Relaxed structures: I4/mmm In(101) on I4/mmm VNi3(112)

9 cells of In(101) on 4 of VNi3(112), with [010] along [1-10]; the film is strained by +0.1% and −0.7% in the plane and +0.7% along its normal. The learned potential PET-MAD placed the film on the substrate, for up to three pairs of terminations. DFT then relaxed up to 6 Å on each side of the interface, with the rest of the substrate held and the rest of the film rigid, and the same atoms of each slab alone.

The interface (In45Ni72V24), relaxed in r2SCAN+rVV10:
141
Lattice="0 9.8542 0 -8.6499 -4.9271 0 0 0 38.4" pbc="T T F"
Ni -7.011 0 7.646
Ni -2.686 0 7.646
Ni -7.011 4.927 7.646
Ni -2.686 4.927 7.646
V -6.992 -2.463 7.73
Ni -4.854 -1.213 7.67
Ni -4.854 1.215 7.669
Ni -0.529 1.215 7.669
V -6.992 2.464 7.73
V -2.667 2.464 7.73
Ni -4.854 3.714 7.67
Ni -0.528 3.714 7.67
Ni -4.854 6.142 7.669
Ni -0.529 6.142 7.669
V -2.667 7.391 7.73
Ni -0.528 8.641 7.67
Ni -5.59 -2.464 9.646
V -5.609 0 9.615
V -1.284 0 9.615
Ni -5.59 2.464 9.646
Ni -1.265 2.463 9.646
V -5.609 4.927 9.615
V -1.284 4.927 9.615
Ni -1.265 7.391 9.646
Ni -7.754 -3.69 9.675
Ni -7.754 -1.24 9.675
Ni -3.429 -1.24 9.675
Ni -7.754 1.237 9.675
Ni -3.429 1.237 9.675
Ni -7.754 3.687 9.675
Ni -3.429 3.687 9.675
Ni -3.429 6.164 9.675
V -8.514 -2.464 11.693
Ni -6.351 -1.232 11.672
Ni -8.521 0.001 11.679
Ni -4.196 0.001 11.679
Ni -6.351 1.23 11.672
Ni -2.026 1.23 11.672
V -8.514 2.463 11.693
V -4.189 2.463 11.693
Ni -6.351 3.695 11.672
Ni -2.026 3.695 11.672
Ni -8.521 4.928 11.679
Ni -4.196 4.928 11.679
Ni -6.351 6.157 11.672
Ni -2.026 6.157 11.672
V -4.189 7.39 11.693
Ni -2.026 8.622 11.672
Ni -7.11 -2.462 13.651
Ni -4.941 -1.226 13.684
V -7.114 0.014 13.658
V -2.786 0.004 13.682
Ni -4.941 1.239 13.71
Ni -0.643 1.23 13.689
Ni -7.098 2.463 13.716
Ni -2.785 2.464 13.704
Ni -4.94 3.686 13.711
Ni -0.642 3.696 13.69
V -7.113 4.909 13.657
V -2.786 4.92 13.683
Ni -4.941 6.153 13.685
Ni -0.627 6.163 13.727
Ni -2.775 7.392 13.707
Ni -0.626 8.614 13.723
Ni -7.859 -3.715 15.627
Ni -7.862 -1.216 15.63
V -5.676 -2.465 15.658
Ni -3.518 -1.22 15.718
Ni -5.7 0.017 15.693
Ni -7.869 1.24 15.747
V -1.37 2.462 15.745
Ni -7.87 3.682 15.744
Ni -5.702 4.903 15.693
Ni -3.518 6.144 15.716
Ni -1.386 -0.012 15.758
Ni -3.531 1.232 15.764
V -5.664 2.459 15.814
Ni -3.534 3.687 15.768
Ni -1.39 4.933 15.767
V -1.36 7.388 15.854
Ni -6.46 -3.676 17.585
Ni -8.564 -2.469 17.591
Ni -4.339 -2.468 17.649
Ni -6.459 -1.261 17.581
V -8.583 -4.877 17.651
V -8.59 -0.062 17.66
V -4.329 -0.027 17.693
Ni -6.455 3.726 17.749
V -4.331 4.945 17.695
Ni -2.141 -1.213 17.835
Ni -6.46 1.183 17.757
Ni -2.08 1.239 17.788
Ni -2.087 3.674 17.791
Ni -2.138 6.13 17.846
Ni -8.607 2.464 17.864
Ni -4.278 2.452 17.9
In -6.359 -0.698 19.995
In -6.099 2.464 19.962
In -0.604 2.461 19.973
In -6.315 5.609 19.996
In -3.377 7.416 19.973
In -3.285 0.832 20.112
In -3.267 4.148 20.115
In -0.549 5.903 20.127
In -0.545 8.915 20.122
In -6.084 -0.782 22.934
In -6.128 2.502 22.915
In -0.311 2.462 22.941
In -6.076 5.819 22.929
In -3.209 0.874 23.04
In -3.256 4.099 23.042
In -3.232 7.429 22.951
In -0.345 5.742 23.07
In -0.322 9.025 23.061
In -7.163 -2.539 25.705
In -4.28 -0.896 25.705
In -7.163 0.746 25.705
In -1.396 0.746 25.705
In -4.28 2.388 25.705
In -7.163 4.031 25.705
In -1.396 4.031 25.705
In -4.28 5.673 25.705
In -1.396 7.315 25.705
In -8.148 -4.188 28.355
In -5.264 -2.546 28.355
In -8.148 -0.903 28.355
In -2.381 -0.903 28.355
In -5.264 0.739 28.355
In -8.148 2.381 28.355
In -2.381 2.381 28.355
In -5.264 4.024 28.355
In -2.381 5.666 28.355
In -6.247 -0.894 31.07
In -3.363 0.748 31.07
In -6.247 2.39 31.07
In -0.48 2.39 31.07
In -3.363 4.033 31.07
In -6.247 5.675 31.07
In -0.48 5.675 31.07
In -3.363 7.317 31.07
In -0.48 8.96 31.07

The strained slab of I4/mmm In(101) alone (In45), relaxed in r2SCAN+rVV10:
45
Lattice="0 9.8542 0 -8.6499 -4.9271 0 0 0 24" pbc="T T F"
In -7.393 -3.877 6.662
In -4.51 -2.235 6.665
In -7.391 -0.591 6.662
In -1.628 -0.596 6.668
In -4.51 1.052 6.662
In -7.399 2.692 6.66
In -1.624 2.689 6.666
In -4.514 4.333 6.662
In -1.63 5.97 6.666
In -8.543 -2.529 9.368
In -5.661 -0.883 9.367
In -8.543 0.755 9.367
In -2.779 0.758 9.369
In -5.663 2.401 9.365
In -8.544 4.041 9.368
In -2.779 4.042 9.368
In -5.661 5.685 9.367
In -2.777 7.326 9.369
In -6.601 -2.417 11.99
In -3.718 -0.775 11.99
In -6.601 0.868 11.99
In -0.835 0.868 11.99
In -3.718 2.51 11.99
In -6.601 4.152 11.99
In -0.835 4.152 11.99
In -3.718 5.795 11.99
In -0.835 7.437 11.99
In -7.586 -4.066 14.639
In -4.702 -2.424 14.639
In -7.586 -0.782 14.639
In -1.819 -0.782 14.639
In -4.702 0.861 14.639
In -7.586 2.503 14.639
In -1.819 2.503 14.639
In -4.702 4.145 14.639
In -1.819 5.788 14.639
In -8.568 -2.415 17.355
In -5.685 -0.773 17.355
In -8.568 0.869 17.355
In -2.802 0.869 17.355
In -5.685 2.512 17.355
In -8.568 4.154 17.355
In -2.802 4.154 17.355
In -5.685 5.797 17.355
In -2.802 7.439 17.355
